Relaxed crystal structures

Sr(HSeO3)2 (P-1), relaxed in r2SCAN+rVV10:
{"group": "P-1", "cell": {"a": 5.866, "b": 7.249, "c": 7.609, "alpha": 96.44, "beta": 104.37, "gamma": 106.39}, "sites": [["Sr", "2i", 0.166, 0.2817, 0.4469], ["H", "2i", 0.2462, 0.0359, 0.9465], ["H", "2i", 0.4385, 0.0455, 0.691], ["Se", "2i", 0.1494, 0.7583, 0.2256], ["Se", "2i", 0.4272, 0.7013, 0.8616], ["O", "2i", 0.0516, 0.5579, 0.311], ["O", "2i", 0.0624, 0.9169, 0.3475], ["O", "2i", 0.2591, 0.1329, 0.0545], ["O", "2i", 0.281, 0.8588, 0.7821], ["O", "2i", 0.4726, 0.5854, 0.6797], ["O", "2i", 0.4794, 0.8291, 0.343]]}

Ti(HPO3)2 (P-3), relaxed in r2SCAN+rVV10:
{"group": "P-3", "cell": {"a": 5.066, "c": 5.623}, "sites": [["Ti", "1a", 0, 0, 0], ["P", "2d", "1/3", "2/3", 0.277], ["H", "2d", "1/3", "2/3", 0.5249], ["O", "6g", 0.2571, 0.3476, 0.1991]]}

Zr(HPO3)2 (P-3), relaxed in r2SCAN+rVV10:
{"group": "P-3", "cell": {"a": 5.433, "c": 5.295}, "sites": [["Zr", "1a", 0, 0, 0], ["P", "2d", "1/3", "2/3", 0.3074], ["H", "2d", "1/3", "2/3", 0.5706], ["O", "6g", 0.2146, 0.3597, 0.2229]]}

Zr(HPO3)2 (P-3), relaxed in r2SCAN:
{"group": "P-3", "cell": {"a": 5.43, "c": 5.651}, "sites": [["Zr", "1a", 0, 0, 0], ["P", "2d", "1/3", "2/3", 0.2888], ["H", "2d", "1/3", "2/3", 0.5356], ["O", "6g", 0.215, 0.3595, 0.2103]]}

Ti(HPO3)2 (P-3m1), relaxed in r2SCAN+rVV10:
{"group": "P-3m1", "cell": {"a": 5.252, "c": 5.212}, "sites": [["Ti", "1a", 0, 0, 0], ["P", "2d", "1/3", "2/3", 0.2977], ["H", "2d", "1/3", "2/3", 0.5654], ["O", "6i", 0.1731, 0.3462, 0.2145]]}

Hf(HPO3)2 (P-3), relaxed in r2SCAN+rVV10:
{"group": "P-3", "cell": {"a": 5.382, "c": 5.347}, "sites": [["Hf", "1a", 0, 0, 0], ["P", "2d", "1/3", "2/3", 0.3034], ["H", "2d", "1/3", "2/3", 0.5639], ["O", "6g", 0.2219, 0.3582, 0.22]]}

Si(HPO3)2 (P-3), relaxed in r2SCAN+rVV10:
{"group": "P-3", "cell": {"a": 4.731, "c": 5.748}, "sites": [["Si", "1a", 0, 0, 0], ["P", "2d", "1/3", "2/3", 0.2532], ["H", "2d", "1/3", "2/3", 0.4954], ["O", "6g", 0.2657, 0.3288, 0.1802]]}

Hf(HPO3)2 (P-3m1), relaxed in r2SCAN+rVV10:
{"group": "P-3m1", "cell": {"a": 5.433, "c": 5.254}, "sites": [["Hf", "1a", 0, 0, 0], ["P", "2d", "1/3", "2/3", 0.3087], ["H", "2d", "1/3", "2/3", 0.5741], ["O", "6i", 0.1788, 0.3576, 0.2241]]}

Hf(HPO3)2 (P-3m1), relaxed in r2SCAN:
{"group": "P-3m1", "cell": {"a": 5.434, "c": 5.596}, "sites": [["Hf", "1a", 0, 0, 0], ["P", "2d", "1/3", "2/3", 0.2905], ["H", "2d", "1/3", "2/3", 0.5397], ["O", "6i", 0.1787, 0.3574, 0.2116]]}

Zr(HPO3)2 (P-3m1), relaxed in r2SCAN+rVV10:
{"group": "P-3m1", "cell": {"a": 5.466, "c": 5.241}, "sites": [["Zr", "1a", 0, 0, 0], ["P", "2d", "1/3", "2/3", 0.3105], ["H", "2d", "1/3", "2/3", 0.5767], ["O", "6i", 0.1796, 0.3592, 0.2254]]}

Hf(HPO3)2 (P21/c), relaxed in r2SCAN+rVV10:
{"group": "P2_1/n", "cell": {"a": 8.128, "b": 7.381, "c": 5.388, "beta": 90.78}, "sites": [["Hf", "2a", 0, 0, 0], ["P", "4e", 0.1873, 0.1903, 0.5111], ["H", "4e", 0.3028, 0.0495, 0.5063], ["O", "4e", 0.0639, 0.1584, 0.2998], ["O", "4e", 0.104, 0.1868, 0.7627], ["O", "4e", 0.2783, 0.3684, 0.4736]]}

Hf(HPO3)2 (P21/c), relaxed in r2SCAN+rVV10:
{"group": "P2_1/c", "cell": {"a": 5.138, "b": 7.47, "c": 7.788, "beta": 113.33}, "sites": [["Hf", "2a", 0, 0, 0], ["H", "4e", 0.3171, 0.0383, 0.555], ["P", "4e", 0.321, 0.5846, 0.1908], ["O", "4e", 0.1519, 0.5012, 0.2924], ["O", "4e", 0.1815, 0.7448, 0.5886], ["O", "4e", 0.3711, 0.1194, 0.1801]]}
